Relaxed crystal structures

Fe2P (R-3m), relaxed in r2SCAN:
{"group": "R-3m", "cell": {"a": 3.69, "c": 9.728}, "sites": [["Fe", "6c", 0, 0, 0.2403], ["P", "3a", 0, 0, 0]]}

Tc2P (Pnma), relaxed in r2SCAN:
{"group": "Pnma", "cell": {"a": 5.488, "b": 2.937, "c": 9.942}, "sites": [["Tc", "4c", 0.8245, 0.25, 0.0626], ["Tc", "4c", 0.8613, 0.25, 0.785], ["P", "4c", 0.4001, 0.25, 0.1069]]}

Na2P (P-6m2), relaxed in r2SCAN:
{"group": "P-6m2", "cell": {"a": 4.84, "c": 10.552}, "sites": [["Na", "1a", 0, 0, 0], ["Na", "1b", 0, 0, 0.5], ["Na", "2i", "2/3", "1/3", 0.2051], ["Na", "2h", "1/3", "2/3", 0.3651], ["P", "2h", "1/3", "2/3", 0.1021], ["P", "1f", "2/3", "1/3", 0.5]]}

Zn2P (P-3m1), relaxed in r2SCAN:
{"group": "P-3m1", "cell": {"a": 3.925, "c": 8.261}, "sites": [["Zn", "2d", "1/3", "2/3", 0.9024], ["Zn", "2c", 0, 0, 0.3565], ["P", "2d", "1/3", "2/3", 0.2053]]}
